Relaxed structures: In0.1875Ga0.8125As/In0.4375Ga0.5625As0.875P0.125 on GaAs(001)

Each layer is strained to the substrate's lattice, and an alloy is one quasirandom cell.

A superlattice of the two layers (As44Ga33In15P4), relaxed in r2SCAN:
96
Lattice="7.9917 0 0 0 7.9917 0 0 0 35.3474" pbc="T T T"
Ga 4.019 4.02 0.733
Ga 7.97 4.064 0.72
In 7.988 7.927 0.703
Ga 4.009 7.964 0.745
As 2.013 4.015 2.134
As 5.981 4.034 2.178
As 2.097 7.985 2.225
As 5.902 7.967 2.247
Ga 2.043 2.023 3.583
Ga 5.952 2.017 3.59
Ga 2.054 5.98 3.611
Ga 5.943 5.985 3.648
As 0.003 2.003 4.906
As 0.011 5.995 4.929
As 3.996 2.014 5.094
As 3.989 5.985 5.13
In 0.005 0.008 6.545
Ga 3.995 0.009 6.549
In 0.004 3.993 6.549
Ga 3.996 3.991 6.547
As 2.094 0.005 8.081
As 5.903 0.004 8.078
As 2.106 3.994 8.064
As 5.891 3.995 8.062
Ga 2.053 2.01 9.48
Ga 5.942 2.011 9.482
Ga 2.053 5.984 9.479
Ga 5.942 5.983 9.481
As 0.004 2.076 10.814
As 0.003 5.918 10.82
As 3.994 1.996 10.965
As 3.995 5.996 10.969
Ga 0.007 3.992 12.319
In 0.005 0.006 12.374
Ga 3.996 0.004 12.383
Ga 3.991 3.992 12.376
As 1.99 3.99 13.789
As 6.004 3.983 13.76
As 2.103 0.004 13.899
As 5.893 0.012 13.887
Ga 5.968 5.956 15.207
Ga 2.036 2.024 15.273
Ga 5.958 2.035 15.258
Ga 2.032 5.966 15.251
As 7.986 1.983 16.613
As 7.973 6.003 16.571
As 4.003 2.092 16.746
As 4.025 5.901 16.68
Ga 4.017 4.031 18.227
In 7.974 4.012 18.209
In 4.048 7.959 18.273
In 7.928 7.97 18.257
As 2.093 4.096 19.706
As 5.9 4.002 19.772
As 1.984 7.873 19.827
P 5.996 7.978 19.893
Ga 5.957 1.982 21.177
Ga 6.008 5.999 21.217
In 2.031 2.026 21.25
Ga 1.986 5.945 21.293
P 7.96 5.892 22.582
As 7.864 2.092 22.659
As 4.033 5.992 22.688
As 4.121 1.986 22.769
Ga 4.054 4.008 24.133
Ga 7.92 4.054 24.081
In 7.928 7.93 24.105
Ga 4.059 7.968 24.146
As 1.981 4.003 25.413
As 2.093 7.987 25.526
As 5.994 4.018 25.631
As 5.895 7.98 25.741
In 2.028 2.032 27.101
Ga 5.957 2.036 27.11
In 2.037 5.962 27.11
Ga 5.955 5.965 27.11
As 7.884 6.008 28.546
As 7.891 1.981 28.568
As 4.09 2.092 28.698
As 4.108 5.905 28.672
Ga 4.064 4.021 30.189
In 7.933 4.007 30.164
In 4.086 7.973 30.241
In 7.885 7.977 30.22
As 2.093 4.095 31.607
As 1.979 7.88 31.739
As 5.905 3.997 31.783
P 5.998 7.986 31.907
In 2.025 2.034 33.163
Ga 5.96 1.985 33.194
Ga 1.983 5.943 33.199
Ga 6.013 5.999 33.216
P 0.005 5.885 34.541
As 7.902 2.105 34.637
As 3.995 5.994 34.632
As 4.079 1.991 34.73
